Relaxed crystal structures

Ba2RuO5 (I4mm), relaxed in r2SCAN:
{"group": "I4mm", "cell": {"a": 6.156, "c": 7.36}, "sites": [["Ba", "4b", 0, 0.5, 0], ["Ru", "2a", 0, 0, 0.2005], ["O", "2a", 0, 0, 0.9704], ["O", "8c", 0.2062, 0.2062, 0.2802]]}
